Relaxed surfaces of Ti2V3C5 (C2/m)

Miller indices refer to the conventional cell with roughly a = 9.9 Å, b = 3.0 Å, c = 7.3 Å, beta = 119.5°. A slab's termination, or an adsorbate's site, needn't be the most stable one. Unless it was free, the lattice is the bulk crystal's, which may come from another functional.

A (31-2) slab (25 C, 10 Ti and 15 V atoms), relaxed in r2SCAN:
50
Lattice="6.6629 0 0 0.0065 6.6635 0 0 0 23.2023" pbc="T T F"
C 3.976 1.28 7.322
C 1.334 2.674 7.345
Ti 6.013 2.006 7.42
Ti 3.327 3.351 7.437
C 5.363 4.064 7.355
C 2.656 5.369 7.392
C 0.027 6.628 7.388
V 1.995 0.636 7.542
V 0.671 4.705 7.581
V 4.675 5.992 7.571
C 1.979 0.64 9.449
V 6.619 0.021 9.537
Ti 4.002 1.355 9.527
C 6.002 2.011 9.466
Ti 1.346 2.692 9.536
C 3.363 3.371 9.496
C 0.671 4.708 9.489
C 4.672 5.979 9.485
V 5.328 3.994 9.572
V 2.723 5.315 9.575
Ti 1.992 0.653 11.587
C 4.001 1.339 11.601
Ti 6.009 2.024 11.615
C 1.36 2.705 11.63
V 3.334 3.362 11.631
C 5.34 4.037 11.602
V 0.672 4.67 11.601
C 2.668 5.304 11.6
V 4.674 5.979 11.571
C 6.648 6.636 11.573
V 5.284 4.026 13.627
V 2.68 5.346 13.63
C 1.999 0.666 13.736
Ti 3.999 1.323 13.675
V 1.382 2.657 13.666
C 3.336 3.362 13.717
C 0.673 4.633 13.713
C 4.644 5.969 13.706
Ti 6.661 6.648 13.666
C 6.022 2.038 13.753
V 3.333 3.349 15.632
V 0.674 4.636 15.622
V 6.006 2.042 15.66
Ti 1.988 0.672 15.783
C 1.318 2.713 15.815
C 5.351 3.972 15.81
C 2.645 5.277 15.847
Ti 4.68 5.99 15.765
C 0.004 0.004 15.857
C 4.025 1.398 15.881

A (101) slab (25 C, 10 Ti and 15 V atoms), relaxed in r2SCAN:
50
Lattice="2.9799 0 0 0 14.9071 0 0 0 23.1925" pbc="T T F"
C 0 2.99 7.312
C 0 14.82 7.34
Ti 1.49 1.469 7.425
Ti 1.49 4.518 7.431
C 0 6.059 7.351
C 0 8.967 7.391
C 0 11.899 7.375
V 1.49 7.505 7.555
V 1.49 10.419 7.552
V 1.49 13.367 7.562
C 1.49 7.446 9.438
C 1.49 1.546 9.482
V 0 3.019 9.519
C 1.49 4.485 9.477
V 0 5.906 9.523
V 0 8.943 9.549
C 1.49 10.401 9.469
C 1.49 13.425 9.483
Ti 0 0.046 9.553
Ti 0 11.915 9.57
C 0 2.968 11.549
V 1.49 4.443 11.545
C 0 5.914 11.539
C 0 0.028 11.643
V 1.49 1.498 11.596
Ti 1.49 7.443 11.562
C 0 8.952 11.596
Ti 1.49 10.46 11.631
V 1.49 13.46 11.647
C 0 11.989 11.654
Ti 0 2.95 13.64
Ti 0 5.989 13.623
V 0 8.96 13.643
C 1.49 1.451 13.711
C 1.49 4.478 13.71
C 1.49 7.502 13.723
V 0 11.997 13.67
C 1.49 13.418 13.715
V 0 14.884 13.674
C 1.49 10.457 13.754
V 1.49 4.536 15.63
V 1.49 7.484 15.64
V 1.49 10.399 15.637
Ti 1.49 1.528 15.767
C 0 6.004 15.817
C 0 8.936 15.802
C 0 11.845 15.841
Ti 1.49 13.385 15.761
C 0 0.006 15.88
C 0 3.083 15.853
